Relaxed structures: Pm-3m Sr3SnO(111) on P63/mmc Tb(0001)

1 cell of Sr3SnO(111) on 4 of Tb(0001), with [1-10] along [11-20]; the film is strained by +0.2% and +0.2% in the plane and +0.0% along its normal. The learned potential PET-MAD placed the film on the substrate, for up to three pairs of terminations. DFT then relaxed up to 6 Å on each side of the interface, with the rest of the substrate held and the rest of the film rigid, and the same atoms of each slab alone.

The interface (4 O, 4 Sn, 12 Sr and 20 Tb atoms), relaxed in r2SCAN+rVV10:
40
Lattice="7.2722 0 0 -3.6361 6.298 0 0 0 38.4" pbc="T T F"
Tb 1.818 1.037 7.652
Tb 5.454 1.037 7.652
Tb 0 4.186 7.652
Tb 3.636 4.186 7.652
Tb 0 2.096 10.388
Tb 3.637 2.096 10.388
Tb -1.818 5.245 10.388
Tb 1.818 5.245 10.388
Tb 1.818 1.05 13.246
Tb 5.454 1.05 13.246
Tb 0 4.199 13.246
Tb 3.636 4.199 13.246
Tb -0.054 2.13 16.029
Tb 3.682 2.131 16.029
Tb -1.824 5.19 16.029
Tb 1.816 5.248 16.068
Tb 1.813 1.049 18.516
Tb 5.452 1.111 19.012
Tb -0.057 4.166 19.015
Tb 3.691 4.163 19.018
O 5.449 3.146 20.35
Sn 1.813 5.245 21.804
Sr -0.004 2.092 21.896
Sr 3.628 2.092 21.895
Sr -1.824 5.243 21.902
O 1.814 1.046 23.383
Sr 3.632 0 24.827
Sr 1.814 3.149 24.821
Sn 5.452 3.144 24.84
Sr 3.635 6.296 24.829
O 1.816 5.244 26.32
Sr 5.45 1.031 27.756
Sr 0.007 4.2 27.756
Sr 3.623 4.197 27.756
Sn 1.817 1.048 27.939
O 5.451 3.141 29.417
Sr -0.02 2.1 30.715
Sr 3.658 2.101 30.718
Sr -1.822 5.214 30.723
Sn 1.817 5.235 30.688

The strained slab of Pm-3m Sr3SnO(111) alone (4 O, 4 Sn and 12 Sr atoms), relaxed in r2SCAN+rVV10:
20
Lattice="7.2722 0 0 -3.6361 6.298 0 0 0 23.04" pbc="T T F"
O 5.452 3.143 6.634
Sr -0.038 2.11 7.413
Sr 3.666 2.115 7.412
Sr -1.818 5.203 7.418
Sn 1.818 5.242 7.737
O 1.817 1.045 9.072
Sr 1.816 3.145 10.442
Sr -0.001 6.296 10.444
Sr 3.637 6.293 10.446
Sn 5.454 3.144 10.704
O 1.817 5.244 12.028
Sr 5.451 1.031 13.464
Sr 0.009 4.2 13.465
Sr 3.624 4.197 13.465
Sn 1.818 1.048 13.647
O 5.452 3.141 15.125
Sr -0.019 2.1 16.423
Sr 3.659 2.101 16.426
Sr -1.821 5.214 16.432
Sn 1.819 5.234 16.397

The interface (4 O, 4 Sn, 12 Sr and 20 Tb atoms), relaxed in r2SCAN+rVV10:
40
Lattice="7.2722 0 0 -3.6361 6.298 0 0 0 38.4" pbc="T T F"
Tb 1.818 1.037 7.06
Tb 5.454 1.037 7.06
Tb 0 4.186 7.06
Tb 3.636 4.186 7.06
Tb 0 2.096 9.795
Tb 3.637 2.096 9.795
Tb -1.818 5.245 9.795
Tb 1.818 5.245 9.795
Tb 1.818 1.05 12.653
Tb 5.454 1.05 12.653
Tb 0 4.199 12.653
Tb 3.636 4.199 12.653
Tb -0.017 2.112 15.457
Tb 3.66 2.116 15.456
Tb -1.818 5.227 15.457
Tb 1.819 5.251 15.529
Tb 1.822 1.056 18.028
Tb 5.458 1.036 18.364
Tb 0.018 4.212 18.36
Tb 3.624 4.213 18.371
Sn 1.831 5.255 21.163
Sr 0.043 2.088 21.5
Sr 3.619 2.091 21.502
Sr -1.802 5.292 21.502
O 1.832 1.059 22.91
Sn -1.803 3.161 24.307
Sr 0.018 0.014 24.487
Sr 3.649 0.014 24.485
Sr 1.832 3.161 24.483
O 1.833 5.261 25.828
Sn 1.832 1.064 27.287
Sr 5.473 1.07 27.457
Sr 0.01 4.211 27.459
Sr 3.657 4.205 27.456
O -1.805 3.16 28.896
Sn 1.832 5.254 30.206
Sr 0.051 2.096 30.508
Sr 3.621 2.078 30.51
Sr -1.813 5.302 30.512
O 1.829 1.063 31.333

The strained slab of Pm-3m Sr3SnO(111) alone (4 O, 4 Sn and 12 Sr atoms), relaxed in r2SCAN+rVV10:
20
Lattice="7.2722 0 0 -3.6361 6.298 0 0 0 23.04" pbc="T T F"
Sr 0.046 2.1 6.607
Sr 3.627 2.097 6.606
Sr -1.802 5.296 6.605
Sn 1.844 5.259 6.571
O 1.837 1.065 7.893
Sn -1.8 3.165 9.331
Sr 0.007 0.009 9.589
Sr 3.666 0.01 9.59
Sr 1.836 3.179 9.59
O 1.837 5.266 10.945
Sn 1.836 1.07 12.395
Sr 5.478 1.077 12.565
Sr 0.014 4.218 12.567
Sr 3.661 4.212 12.564
O -1.801 3.167 14.004
Sn 1.836 5.261 15.314
Sr 0.055 2.103 15.615
Sr 3.626 2.085 15.617
Sr -1.809 5.309 15.619
O 1.834 1.07 16.441
